Relaxed surfaces of SrGe2 (P-3m1)

Miller indices refer to the conventional cell with roughly a = 4.1 Å, c = 5.2 Å. A slab's termination, or an adsorbate's site, needn't be the most stable one. Unless it was free, the lattice is the bulk crystal's, which may come from another functional.

A (11-20) slab (8 Ge and 4 Sr atoms), relaxed in r2SCAN with the first 6 atoms held:
12
Lattice="5.166 0 0 0 7.1433 0 0 0 21.5863" pbc="T T F"
Sr 0 0 6.281
Ge 2.629 2.333 6.254
Ge 2.537 4.81 6.254
Sr 0 3.572 8.347
Ge 2.257 1.225 8.468
Ge 2.909 5.918 8.468
Ge 2.868 2.339 10.624
Ge 2.258 4.802 10.62
Sr 5.163 0 10.754
Ge 2.533 1.238 12.839
Sr 5.156 3.576 12.811
Ge 2.643 5.896 12.836
